Relaxed structures from a DFT study of these cases:
- Mo(CO)6 adsorbed on a full inhibitor layer of CF3COOH (bound by CF3COOH → C2OF3* + O* + ½ H2; 3.9 per nm²) on bare Mo(110)
- the reaction Mo(CO)6 → Mo(CO)5* + CO* at a full inhibitor layer of CF3COOH (bound by CF3COOH → C2OF3* + O* + ½ H2; 3.9 per nm²) on bare Mo(110)
- the reaction [O]* + Mo(CO)6 → [O]Mo(CO)5* + CO at a full inhibitor layer of CF3COOH (bound by CF3COOH → C2OF3* + O* + ½ H2; 3.9 per nm²) on bare Mo(110)
- Mo(CO)6 adsorbed on a full inhibitor layer of CF3COOH (bound by CF3COOH → C2OF3* + O* + ½ H2; 3.9 per nm²), less one molecule per cell, on bare Mo(110)
- the reaction [O]* + Mo(CO)6 → [O]Mo(CO)5* + CO at a full inhibitor layer of CF3COOH (bound by CF3COOH → C2OF3* + O* + ½ H2; 3.9 per nm²), less one molecule per cell, on bare Mo(110)

They can include metastable forms and reference structures, such as a clean host or a free molecule. Learned potentials proposed many of the starting structures, and made any amorphous part.

A slab (C18F18Mo89O18), relaxed in r2SCAN+rVV10 with the first 44 atoms held:
143
Lattice="12.9631 0 0 -6.1003 11.8623 0 0 0 30" pbc="T T F"
Mo 6.482 0 6
Mo 9.15 0.539 6
Mo 11.819 1.078 6
Mo 1.525 1.618 6
Mo 4.194 2.157 6
Mo 6.863 2.696 6
Mo 9.532 3.235 6
Mo -0.762 3.774 6
Mo 1.906 4.314 6
Mo 4.575 4.853 6
Mo 7.244 5.392 6
Mo -3.05 5.931 6
Mo -0.381 6.47 6
Mo 2.288 7.01 6
Mo 4.957 7.549 6
Mo 7.625 8.088 6
Mo -2.669 8.627 6
Mo 0 9.166 6
Mo 2.669 9.706 6
Mo 5.338 10.245 6
Mo -4.957 10.784 6
Mo -2.288 11.323 6
Mo 0 0 8.223
Mo 2.669 0.539 8.223
Mo 5.338 1.078 8.223
Mo 8.007 1.618 8.223
Mo 10.676 2.157 8.223
Mo 0.381 2.696 8.223
Mo 3.05 3.235 8.223
Mo 5.719 3.774 8.223
Mo 8.388 4.314 8.223
Mo -1.906 4.853 8.223
Mo 0.763 5.392 8.223
Mo 3.431 5.931 8.223
Mo 6.1 6.47 8.223
Mo 8.769 7.01 8.223
Mo -1.525 7.549 8.223
Mo 1.144 8.088 8.223
Mo 3.813 8.627 8.223
Mo 6.482 9.166 8.223
Mo -3.813 9.706 8.223
Mo -1.144 10.245 8.223
Mo 1.525 10.784 8.223
Mo 4.194 11.323 8.223
Mo 6.509 0.024 10.415
Mo 4.186 2.13 10.404
Mo 9.532 3.269 10.43
Mo -0.724 3.751 10.443
Mo 1.905 4.303 10.448
Mo 4.975 7.557 10.45
Mo -2.662 8.596 10.448
Mo 2.679 9.707 10.395
Mo -4.951 10.765 10.408
Mo 9.161 0.564 10.483
Mo 11.817 1.093 10.489
Mo 1.538 1.597 10.462
Mo 6.858 2.716 10.477
Mo 4.563 4.86 10.504
Mo 7.242 5.388 10.469
Mo -3.051 5.936 10.491
Mo -0.396 6.432 10.468
Mo 2.299 7.024 10.495
Mo 7.619 8.113 10.46
Mo 0.013 9.153 10.475
Mo 5.353 10.28 10.498
Mo -2.27 11.301 10.47
Mo -1.094 10.259 12.538
Mo 2.591 0.559 12.639
Mo 7.915 1.66 12.628
Mo 5.732 3.799 12.58
Mo 8.784 6.98 12.617
Mo 1.149 8.111 12.589
Mo 1.6 10.811 12.64
Mo 4.198 11.373 12.613
Mo 5.289 1.143 12.679
Mo 10.549 2.23 12.669
Mo 0.293 2.716 12.693
Mo 3.011 3.224 12.659
Mo 8.375 4.359 12.732
Mo -1.955 4.726 12.716
Mo 0.777 5.42 12.718
Mo 3.423 5.947 12.672
Mo 6.13 6.574 12.69
Mo 3.848 8.751 12.661
Mo 6.522 9.143 12.697
Mo -3.764 9.713 12.657
Mo -5.969 11.859 12.747
Mo -1.515 7.62 12.801
O 6.756 4.962 13.805
O -2.165 9.199 13.833
O 2.255 9.269 13.826
O 3.754 1.689 13.856
O -0.357 4.242 13.872
O 0.06 7.001 13.854
O -0.043 11.396 14.042
O 4.545 7.13 14.09
C 7.048 0.5 14.183
O 10.748 0.817 14.161
C 12.089 1.269 14.163
C 9.742 5.576 14.209
O 7.574 10.318 14.206
C -4.255 11.134 14.242
C 2.988 4.445 14.346
O -2.918 6.934 14.256
C 5.334 8.275 14.252
O 2.194 5.513 14.373
F 4.958 3.654 15.386
C -0.592 1.757 15.565
F 0.644 2.282 15.64
F 8.755 3.925 15.553
C 9.268 5.173 15.585
C -3.646 11.077 15.648
F -2.35 11.413 15.611
C 7.41 0.609 15.655
C 3.747 4.213 15.651
C 5.335 8.675 15.726
F 8.386 1.509 15.814
O -0.037 9.175 15.759
F 5.455 10.006 15.845
F 11.488 2.702 15.941
F 8.321 5.995 16.052
F -3.739 9.834 16.144
F 1.755 11.301 16.137
F 3.965 5.338 16.335
F 4.196 8.315 16.327
F 6.357 0.986 16.389
F 3.082 3.366 16.437
F 6.353 8.105 16.382
F 1.847 0.036 16.506
F 12.276 0.767 16.46
F 10.276 5.173 16.468
O 0.374 4.946 16.793
C -0.029 8.623 16.761
C 0.167 5.875 17.423
O -3.287 7.548 18.267
C -2.149 7.541 18.343
Mo -0.099 7.593 18.517
C 1.94 7.686 18.77
O 3.066 7.732 18.943
C -0.261 9.36 19.554
O -0.33 10.355 20.108
C -0.25 6.492 20.252
O -0.348 5.872 21.205

A slab (C18F18Mo89O18), relaxed in r2SCAN+rVV10 with the first 44 atoms held:
143
Lattice="12.9631 0 0 -6.1003 11.8623 0 0 0 30" pbc="T T F"
Mo 6.482 0 6
Mo 9.15 0.539 6
Mo 11.819 1.078 6
Mo 1.525 1.618 6
Mo 4.194 2.157 6
Mo 6.863 2.696 6
Mo 9.532 3.235 6
Mo -0.762 3.774 6
Mo 1.906 4.314 6
Mo 4.575 4.853 6
Mo 7.244 5.392 6
Mo -3.05 5.931 6
Mo -0.381 6.47 6
Mo 2.288 7.01 6
Mo 4.957 7.549 6
Mo 7.625 8.088 6
Mo -2.669 8.627 6
Mo 0 9.166 6
Mo 2.669 9.706 6
Mo 5.338 10.245 6
Mo -4.957 10.784 6
Mo -2.288 11.323 6
Mo 0 0 8.223
Mo 2.669 0.539 8.223
Mo 5.338 1.078 8.223
Mo 8.007 1.618 8.223
Mo 10.676 2.157 8.223
Mo 0.381 2.696 8.223
Mo 3.05 3.235 8.223
Mo 5.719 3.774 8.223
Mo 8.388 4.314 8.223
Mo -1.906 4.853 8.223
Mo 0.763 5.392 8.223
Mo 3.431 5.931 8.223
Mo 6.1 6.47 8.223
Mo 8.769 7.01 8.223
Mo -1.525 7.549 8.223
Mo 1.144 8.088 8.223
Mo 3.813 8.627 8.223
Mo 6.482 9.166 8.223
Mo -3.813 9.706 8.223
Mo -1.144 10.245 8.223
Mo 1.525 10.784 8.223
Mo 4.194 11.323 8.223
Mo 6.509 0.023 10.415
Mo 4.185 2.13 10.403
Mo 9.532 3.269 10.431
Mo -0.724 3.751 10.443
Mo 1.905 4.303 10.448
Mo 4.974 7.557 10.45
Mo -2.661 8.596 10.448
Mo 2.679 9.707 10.396
Mo -4.951 10.765 10.407
Mo 9.161 0.564 10.483
Mo 11.817 1.093 10.489
Mo 1.538 1.597 10.461
Mo 6.858 2.716 10.477
Mo 4.562 4.86 10.504
Mo 7.241 5.387 10.469
Mo -3.051 5.936 10.491
Mo -0.396 6.433 10.468
Mo 2.299 7.025 10.496
Mo 7.619 8.113 10.46
Mo 0.013 9.153 10.475
Mo 5.353 10.28 10.497
Mo -2.27 11.3 10.47
Mo -1.094 10.258 12.539
Mo 2.591 0.559 12.639
Mo 7.915 1.66 12.627
Mo 5.732 3.799 12.581
Mo 8.785 6.978 12.616
Mo 1.149 8.112 12.589
Mo 1.598 10.811 12.641
Mo 4.198 11.373 12.611
Mo 5.289 1.143 12.678
Mo 10.548 2.231 12.669
Mo 0.293 2.716 12.693
Mo 3.011 3.224 12.658
Mo 8.374 4.359 12.732
Mo -1.956 4.725 12.717
Mo 0.777 5.42 12.717
Mo 3.424 5.948 12.673
Mo 6.131 6.575 12.689
Mo 3.847 8.75 12.661
Mo 6.516 9.146 12.694
Mo -3.766 9.712 12.657
Mo -5.968 11.86 12.745
Mo -1.515 7.619 12.802
O 6.755 4.963 13.805
O -2.168 9.199 13.832
O 2.257 9.271 13.828
O 3.754 1.689 13.855
O -0.357 4.241 13.873
O 0.06 6.999 13.854
O -0.045 11.399 14.043
O 4.539 7.133 14.094
C 7.047 0.502 14.183
O 10.749 0.817 14.159
C 12.09 1.269 14.162
C 9.742 5.574 14.209
O 7.577 10.312 14.204
C -4.257 11.135 14.241
C 2.987 4.443 14.346
O -2.92 6.933 14.256
C 5.344 8.264 14.253
O 2.193 5.512 14.373
F 4.956 3.65 15.385
C -0.594 1.757 15.565
F 0.642 2.282 15.643
F 8.755 3.922 15.551
C 9.266 5.171 15.584
C -3.647 11.079 15.647
F -2.351 11.416 15.61
C 7.405 0.617 15.655
C 3.745 4.209 15.651
C 5.371 8.667 15.727
F 8.399 1.499 15.81
O -0.048 9.175 15.753
F 5.439 10.004 15.838
F 11.485 2.701 15.938
F 8.317 5.991 16.05
F -3.738 9.836 16.145
F 1.723 11.306 16.152
F 3.964 5.333 16.336
F 6.356 1.023 16.381
F 3.08 3.362 16.435
F 6.433 8.144 16.352
F 4.268 8.263 16.364
F 1.846 0.039 16.504
F 12.273 0.767 16.459
F 10.272 5.172 16.469
O 0.367 4.956 16.8
C -0.056 8.626 16.757
C 0.153 5.885 17.427
O -3.319 7.548 18.256
C -2.181 7.543 18.333
Mo -0.131 7.604 18.517
C 1.904 7.716 18.781
O 3.03 7.773 18.956
C -0.312 9.373 19.547
O -0.398 10.367 20.102
C -0.288 6.5 20.252
O -0.385 5.884 21.206

A slab (C18F18Mo89O18), relaxed in r2SCAN+rVV10 with the first 44 atoms held:
143
Lattice="12.9631 0 0 -6.1003 11.8623 0 0 0 30" pbc="T T F"
Mo 6.482 0 6
Mo 9.15 0.539 6
Mo 11.819 1.078 6
Mo 1.525 1.618 6
Mo 4.194 2.157 6
Mo 6.863 2.696 6
Mo 9.532 3.235 6
Mo -0.762 3.774 6
Mo 1.906 4.314 6
Mo 4.575 4.853 6
Mo 7.244 5.392 6
Mo -3.05 5.931 6
Mo -0.381 6.47 6
Mo 2.288 7.01 6
Mo 4.957 7.549 6
Mo 7.625 8.088 6
Mo -2.669 8.627 6
Mo 0 9.166 6
Mo 2.669 9.706 6
Mo 5.338 10.245 6
Mo -4.957 10.784 6
Mo -2.288 11.323 6
Mo 0 0 8.223
Mo 2.669 0.539 8.223
Mo 5.338 1.078 8.223
Mo 8.007 1.618 8.223
Mo 10.676 2.157 8.223
Mo 0.381 2.696 8.223
Mo 3.05 3.235 8.223
Mo 5.719 3.774 8.223
Mo 8.388 4.314 8.223
Mo -1.906 4.853 8.223
Mo 0.763 5.392 8.223
Mo 3.431 5.931 8.223
Mo 6.1 6.47 8.223
Mo 8.769 7.01 8.223
Mo -1.525 7.549 8.223
Mo 1.144 8.088 8.223
Mo 3.813 8.627 8.223
Mo 6.482 9.166 8.223
Mo -3.813 9.706 8.223
Mo -1.144 10.245 8.223
Mo 1.525 10.784 8.223
Mo 4.194 11.323 8.223
Mo 6.499 0.009 10.438
Mo 4.188 2.132 10.392
Mo 9.535 3.273 10.43
Mo 1.905 4.317 10.444
Mo 7.228 5.373 10.447
Mo 2.687 9.714 10.412
Mo -4.944 10.776 10.402
Mo 9.167 0.566 10.466
Mo 11.824 1.094 10.478
Mo 1.538 1.609 10.452
Mo 6.855 2.713 10.457
Mo -0.741 3.764 10.473
Mo 4.557 4.861 10.491
Mo -3.041 5.926 10.496
Mo -0.399 6.454 10.489
Mo 2.299 7.035 10.492
Mo 4.968 7.559 10.451
Mo 7.624 8.116 10.454
Mo -2.653 8.612 10.453
Mo 0.012 9.16 10.492
Mo 5.357 10.275 10.491
Mo -2.273 11.318 10.473
Mo 7.965 1.683 12.597
Mo 5.736 3.793 12.562
Mo 8.742 7.001 12.582
Mo 1.168 8.129 12.571
Mo -3.762 9.731 12.631
Mo 4.22 11.362 12.603
Mo 0.15 0.022 12.739
Mo 2.629 0.554 12.651
Mo 5.307 1.171 12.673
Mo 10.573 2.2 12.656
Mo 0.322 2.694 12.677
Mo 3.024 3.222 12.656
Mo 8.395 4.349 12.725
Mo -1.968 4.753 12.746
Mo 0.815 5.41 12.691
Mo 3.44 5.956 12.678
Mo 6.148 6.556 12.673
Mo 3.83 8.753 12.697
Mo 6.461 9.187 12.67
Mo -1.025 10.256 12.675
Mo 1.649 10.837 12.673
Mo -1.527 7.52 12.89
O -0.295 4.195 13.822
O 6.749 4.942 13.79
O 0.131 6.991 13.836
O -3.253 8.218 13.81
O 3.789 1.719 13.862
O 2.248 9.294 13.868
O 10.787 0.783 14.148
O 4.485 7.186 14.128
O -0.005 11.559 14.078
C 7.148 0.596 14.194
C 12.106 1.288 14.174
C 9.5 5.612 14.244
C 5.518 8.103 14.248
O 7.615 10.344 14.152
C 2.976 4.437 14.345
O -2.157 6.055 14.327
C -4.209 11.159 14.252
O 2.191 5.512 14.365
C -1.151 9.323 14.445
F 4.945 3.725 15.445
C -0.66 1.812 15.581
F 8.455 3.977 15.628
C 9 5.217 15.638
O -0.979 8.996 15.556
C 7.466 0.737 15.674
F 0.567 2.326 15.742
C 3.686 4.176 15.673
C 5.78 8.426 15.729
C -3.707 11.147 15.693
F -2.488 11.697 15.781
F 8.607 1.402 15.853
F 11.401 2.778 15.862
F 7.088 8.495 15.981
F 5.246 9.628 16.025
F 8.056 6.06 16.071
F -3.61 9.885 16.15
F 6.485 1.386 16.316
F 1.497 11.39 16.252
F 3.043 3.234 16.366
F 3.777 5.266 16.433
F 12.117 0.848 16.489
F 9.983 5.203 16.54
F 5.251 7.518 16.542
F -4.517 11.804 16.523
O 0.098 5.229 16.658
C -0.153 6.315 16.897
O 2.652 8.681 16.948
C 1.531 8.562 17.122
Mo -0.457 8.261 17.518
C -2.431 7.89 17.988
O -3.502 7.677 18.313
C -0.649 10.169 18.274
O -0.736 11.208 18.735
C 0.045 7.646 19.33
O 0.34 7.292 20.381

A slab (C18F18Mo89O18), relaxed in r2SCAN+rVV10 with the first 44 atoms held:
143
Lattice="12.9631 0 0 -6.1003 11.8623 0 0 0 30" pbc="T T F"
Mo 6.482 0 6
Mo 9.15 0.539 6
Mo 11.819 1.078 6
Mo 1.525 1.618 6
Mo 4.194 2.157 6
Mo 6.863 2.696 6
Mo 9.532 3.235 6
Mo -0.762 3.774 6
Mo 1.906 4.314 6
Mo 4.575 4.853 6
Mo 7.244 5.392 6
Mo -3.05 5.931 6
Mo -0.381 6.47 6
Mo 2.288 7.01 6
Mo 4.957 7.549 6
Mo 7.625 8.088 6
Mo -2.669 8.627 6
Mo 0 9.166 6
Mo 2.669 9.706 6
Mo 5.338 10.245 6
Mo -4.957 10.784 6
Mo -2.288 11.323 6
Mo 0 0 8.223
Mo 2.669 0.539 8.223
Mo 5.338 1.078 8.223
Mo 8.007 1.618 8.223
Mo 10.676 2.157 8.223
Mo 0.381 2.696 8.223
Mo 3.05 3.235 8.223
Mo 5.719 3.774 8.223
Mo 8.388 4.314 8.223
Mo -1.906 4.853 8.223
Mo 0.763 5.392 8.223
Mo 3.431 5.931 8.223
Mo 6.1 6.47 8.223
Mo 8.769 7.01 8.223
Mo -1.525 7.549 8.223
Mo 1.144 8.088 8.223
Mo 3.813 8.627 8.223
Mo 6.482 9.166 8.223
Mo -3.813 9.706 8.223
Mo -1.144 10.245 8.223
Mo 1.525 10.784 8.223
Mo 4.194 11.323 8.223
Mo 6.499 0.009 10.437
Mo 4.188 2.132 10.392
Mo 9.535 3.274 10.43
Mo 1.905 4.316 10.443
Mo 7.228 5.372 10.447
Mo 2.688 9.714 10.412
Mo -4.943 10.776 10.402
Mo 9.168 0.566 10.466
Mo 11.825 1.094 10.479
Mo 1.538 1.608 10.452
Mo 6.855 2.712 10.457
Mo -0.74 3.764 10.473
Mo 4.556 4.861 10.491
Mo -3.041 5.926 10.496
Mo -0.4 6.454 10.489
Mo 2.299 7.035 10.492
Mo 4.968 7.559 10.451
Mo 7.623 8.116 10.453
Mo -2.653 8.612 10.454
Mo 0.011 9.16 10.492
Mo 5.357 10.275 10.491
Mo -2.273 11.318 10.473
Mo 2.629 0.554 12.65
Mo 7.965 1.684 12.597
Mo 5.736 3.792 12.561
Mo 8.742 7 12.582
Mo 1.168 8.128 12.571
Mo -3.761 9.73 12.63
Mo 4.22 11.362 12.603
Mo 0.149 0.021 12.739
Mo 5.306 1.171 12.673
Mo 10.574 2.199 12.657
Mo 0.322 2.695 12.676
Mo 3.024 3.223 12.656
Mo 8.394 4.35 12.726
Mo -1.97 4.753 12.746
Mo 0.814 5.41 12.691
Mo 3.439 5.956 12.678
Mo 6.147 6.555 12.674
Mo 3.831 8.753 12.699
Mo 6.461 9.188 12.669
Mo -1.026 10.256 12.675
Mo 1.649 10.837 12.672
Mo -1.529 7.52 12.892
O -0.296 4.194 13.822
O 6.748 4.941 13.79
O 0.13 6.99 13.835
O -3.255 8.217 13.811
O 3.789 1.719 13.862
O 2.247 9.294 13.867
O 4.484 7.188 14.128
O 7.617 10.344 14.15
O -0.005 11.559 14.078
C 7.151 0.594 14.195
O 10.79 0.778 14.151
C 12.107 1.287 14.174
C 9.501 5.61 14.246
C 5.523 8.099 14.247
C 2.975 4.437 14.345
O -2.156 6.054 14.328
C -4.207 11.159 14.252
O 2.19 5.512 14.365
C -1.151 9.322 14.445
F 4.944 3.728 15.447
C -0.656 1.81 15.581
F 8.458 3.971 15.624
C 9.003 5.211 15.64
O -0.978 8.994 15.555
C 7.471 0.73 15.674
F 0.571 2.323 15.74
C 3.685 4.176 15.673
C 5.792 8.414 15.728
C -3.705 11.146 15.694
F -2.487 11.698 15.781
F 8.61 1.399 15.854
F 11.406 2.776 15.865
F 7.102 8.49 15.971
F 5.252 9.61 16.037
F 8.059 6.051 16.077
F -3.606 9.883 16.148
F 1.509 11.38 16.246
F 6.49 1.373 16.321
F 3.043 3.232 16.365
F 3.771 5.265 16.435
F 12.123 0.845 16.489
F 9.986 5.194 16.541
F 5.275 7.496 16.539
F -4.515 11.8 16.525
O 0.101 5.22 16.661
C -0.15 6.308 16.893
O 2.659 8.641 16.914
C 1.538 8.54 17.099
Mo -0.449 8.255 17.513
C -2.422 7.892 17.99
O -3.492 7.677 18.32
C -0.62 10.161 18.278
O -0.695 11.196 18.749
C 0.062 7.633 19.322
O 0.362 7.281 20.372

A slab (C18F18Mo89O18), relaxed in r2SCAN+rVV10 with the first 44 atoms held:
143
Lattice="12.9631 0 0 -6.1003 11.8623 0 0 0 30" pbc="T T F"
Mo 6.482 0 6
Mo 9.15 0.539 6
Mo 11.819 1.078 6
Mo 1.525 1.618 6
Mo 4.194 2.157 6
Mo 6.863 2.696 6
Mo 9.532 3.235 6
Mo -0.762 3.774 6
Mo 1.906 4.314 6
Mo 4.575 4.853 6
Mo 7.244 5.392 6
Mo -3.05 5.931 6
Mo -0.381 6.47 6
Mo 2.288 7.01 6
Mo 4.957 7.549 6
Mo 7.625 8.088 6
Mo -2.669 8.627 6
Mo 0 9.166 6
Mo 2.669 9.706 6
Mo 5.338 10.245 6
Mo -4.957 10.784 6
Mo -2.288 11.323 6
Mo 0 0 8.223
Mo 2.669 0.539 8.223
Mo 5.338 1.078 8.223
Mo 8.007 1.618 8.223
Mo 10.676 2.157 8.223
Mo 0.381 2.696 8.223
Mo 3.05 3.235 8.223
Mo 5.719 3.774 8.223
Mo 8.388 4.314 8.223
Mo -1.906 4.853 8.223
Mo 0.763 5.392 8.223
Mo 3.431 5.931 8.223
Mo 6.1 6.47 8.223
Mo 8.769 7.01 8.223
Mo -1.525 7.549 8.223
Mo 1.144 8.088 8.223
Mo 3.813 8.627 8.223
Mo 6.482 9.166 8.223
Mo -3.813 9.706 8.223
Mo -1.144 10.245 8.223
Mo 1.525 10.784 8.223
Mo 4.194 11.323 8.223
Mo 6.507 0.021 10.407
Mo 4.188 2.13 10.401
Mo 9.533 3.268 10.43
Mo -0.721 3.761 10.446
Mo 7.233 5.377 10.449
Mo 4.963 7.563 10.444
Mo 2.684 9.704 10.412
Mo -4.948 10.764 10.406
Mo 9.162 0.558 10.47
Mo 11.815 1.097 10.485
Mo 1.538 1.603 10.457
Mo 6.857 2.711 10.47
Mo 1.903 4.315 10.453
Mo 4.556 4.858 10.496
Mo 9.909 5.934 10.488
Mo -0.399 6.444 10.481
Mo 2.297 7.024 10.512
Mo 7.623 8.107 10.461
Mo -2.664 8.599 10.454
Mo 0.007 9.149 10.481
Mo 5.358 10.275 10.494
Mo -2.275 11.298 10.473
Mo -1.093 10.266 12.55
Mo 2.598 0.569 12.625
Mo 7.908 1.64 12.618
Mo 3.002 3.234 12.644
Mo 5.735 3.792 12.564
Mo 8.798 6.966 12.614
Mo 1.143 8.119 12.598
Mo 1.602 10.798 12.633
Mo 4.206 11.35 12.592
Mo 0.141 0.011 12.731
Mo 5.292 1.133 12.672
Mo 10.556 2.218 12.65
Mo 0.29 2.734 12.697
Mo 8.395 4.337 12.726
Mo -1.939 4.733 12.712
Mo 3.424 5.96 12.689
Mo 6.138 6.56 12.651
Mo 3.855 8.726 12.708
Mo 6.474 9.189 12.678
Mo -3.761 9.708 12.677
Mo 0.757 5.469 12.773
Mo -1.531 7.593 12.812
O 3.769 1.719 13.831
O 6.75 4.965 13.773
O 2.275 9.306 13.845
O -0.353 4.251 13.908
O -2.142 9.197 13.857
O 0.044 7.083 14.014
O 10.77 0.793 14.124
C 12.099 1.273 14.141
O 4.517 7.187 14.135
O -0.032 11.381 14.079
C 7.074 0.475 14.181
C 9.742 5.538 14.203
O 7.546 10.337 14.202
C -4.288 11.158 14.231
C 2.986 4.413 14.346
O -2.959 6.9 14.291
C 5.628 8.021 14.251
O 2.198 5.49 14.387
F 8.674 3.751 15.234
F 4.982 3.712 15.403
C 9.223 4.981 15.509
C 7.53 0.572 15.628
C -0.596 1.701 15.56
C -3.674 11.154 15.635
F -2.449 11.683 15.588
F 8.598 1.375 15.713
F 0.647 2.198 15.666
C 3.712 4.124 15.659
C 6.115 8.131 15.7
F 7.458 8.144 15.717
F 11.499 2.647 15.956
F 8.27 5.712 16.071
F -3.568 9.898 16.095
F 1.807 11.235 16.1
F 3.106 3.141 16.326
Mo 0.095 7.416 16.346
C 2.089 7.866 16.325
F 5.699 9.27 16.266
F 12.23 0.677 16.409
F 6.571 1.062 16.416
F 10.176 4.772 16.417
F 5.712 7.104 16.445
F 3.782 5.189 16.456
O 3.159 8.217 16.521
F -4.383 11.837 16.529
C -0.336 9.397 16.565
C 0.389 5.428 16.786
C -1.892 7.327 16.843
O -0.635 10.408 17.005
O 0.543 4.406 17.271
O -2.916 7.434 17.337
C 0.324 7.577 18.285
O 0.475 7.664 19.42
O -2.556 9.675 19.387
C -3.661 9.83 19.535

A slab (C17F18Mo89O17), relaxed in r2SCAN+rVV10 with the first 44 atoms held:
141
Lattice="12.9631 0 0 -6.1003 11.8623 0 0 0 30" pbc="T T F"
Mo 6.482 0 6
Mo 9.15 0.539 6
Mo 11.819 1.078 6
Mo 1.525 1.618 6
Mo 4.194 2.157 6
Mo 6.863 2.696 6
Mo 9.532 3.235 6
Mo -0.762 3.774 6
Mo 1.906 4.314 6
Mo 4.575 4.853 6
Mo 7.244 5.392 6
Mo -3.05 5.931 6
Mo -0.381 6.47 6
Mo 2.288 7.01 6
Mo 4.957 7.549 6
Mo 7.625 8.088 6
Mo -2.669 8.627 6
Mo 0 9.166 6
Mo 2.669 9.706 6
Mo 5.338 10.245 6
Mo -4.957 10.784 6
Mo -2.288 11.323 6
Mo 0 0 8.223
Mo 2.669 0.539 8.223
Mo 5.338 1.078 8.223
Mo 8.007 1.618 8.223
Mo 10.676 2.157 8.223
Mo 0.381 2.696 8.223
Mo 3.05 3.235 8.223
Mo 5.719 3.774 8.223
Mo 8.388 4.314 8.223
Mo -1.906 4.853 8.223
Mo 0.763 5.392 8.223
Mo 3.431 5.931 8.223
Mo 6.1 6.47 8.223
Mo 8.769 7.01 8.223
Mo -1.525 7.549 8.223
Mo 1.144 8.088 8.223
Mo 3.813 8.627 8.223
Mo 6.482 9.166 8.223
Mo -3.813 9.706 8.223
Mo -1.144 10.245 8.223
Mo 1.525 10.784 8.223
Mo 4.194 11.323 8.223
Mo 6.507 0.02 10.408
Mo 4.189 2.13 10.401
Mo 9.533 3.267 10.43
Mo -0.721 3.761 10.447
Mo 7.234 5.376 10.449
Mo 4.964 7.562 10.445
Mo 2.685 9.705 10.412
Mo -4.948 10.764 10.405
Mo 9.162 0.558 10.472
Mo 11.815 1.097 10.485
Mo 1.537 1.603 10.457
Mo 6.857 2.711 10.47
Mo 1.903 4.314 10.453
Mo 4.556 4.858 10.496
Mo 9.908 5.935 10.49
Mo -0.399 6.444 10.482
Mo 2.297 7.024 10.511
Mo 7.623 8.107 10.46
Mo -2.664 8.598 10.454
Mo 0.007 9.149 10.481
Mo 5.358 10.276 10.494
Mo -2.275 11.298 10.473
Mo 2.598 0.568 12.623
Mo 7.907 1.641 12.618
Mo 3.002 3.233 12.643
Mo 5.736 3.792 12.566
Mo 8.797 6.968 12.614
Mo 1.144 8.118 12.595
Mo -1.094 10.266 12.55
Mo 1.6 10.8 12.633
Mo 4.206 11.351 12.594
Mo 0.14 0.009 12.731
Mo 5.291 1.133 12.674
Mo 10.558 2.217 12.652
Mo 0.291 2.733 12.698
Mo 8.396 4.336 12.726
Mo -1.938 4.732 12.712
Mo 3.424 5.959 12.688
Mo 6.137 6.559 12.651
Mo 3.857 8.727 12.706
Mo 6.477 9.186 12.677
Mo -3.762 9.708 12.674
Mo 0.757 5.47 12.771
Mo -1.532 7.595 12.813
O 3.766 1.716 13.832
O 6.753 4.965 13.774
O 2.274 9.305 13.841
O -0.353 4.25 13.907
O -2.147 9.198 13.857
O 0.045 7.086 14.012
O 10.765 0.794 14.13
C 12.098 1.266 14.142
O 4.515 7.185 14.133
O -0.03 11.377 14.078
C 7.071 0.476 14.182
C 9.746 5.541 14.203
C 5.626 8.02 14.249
O 7.544 10.345 14.204
C -4.282 11.155 14.228
C 2.986 4.412 14.345
O -2.96 6.904 14.291
O 2.199 5.49 14.385
F 8.683 3.758 15.249
F 4.983 3.713 15.4
C 9.235 4.987 15.513
F -2.406 11.626 15.548
C 7.516 0.575 15.633
C -0.584 1.692 15.559
F 0.656 2.201 15.65
C -3.653 11.148 15.625
F 8.574 1.388 15.731
C 3.712 4.123 15.658
C 6.112 8.13 15.697
F 7.454 8.146 15.714
F 11.506 2.626 15.971
F 8.288 5.723 16.08
F -3.59 9.898 16.104
F 1.8 11.239 16.105
F 3.108 3.14 16.324
Mo 0.1 7.419 16.349
C 2.092 7.862 16.311
F 5.692 9.27 16.263
F 12.266 0.663 16.407
F 6.544 1.052 16.413
F 10.196 4.783 16.414
F 5.71 7.103 16.443
F 1.784 0.017 16.515
F 3.781 5.188 16.454
O 3.164 8.212 16.498
C -0.332 9.396 16.603
C 0.392 5.427 16.77
C -1.882 7.334 16.876
O -0.631 10.395 17.071
O 0.554 4.404 17.249
O -2.895 7.453 17.39
C 0.364 7.556 18.281
O 0.535 7.629 19.415
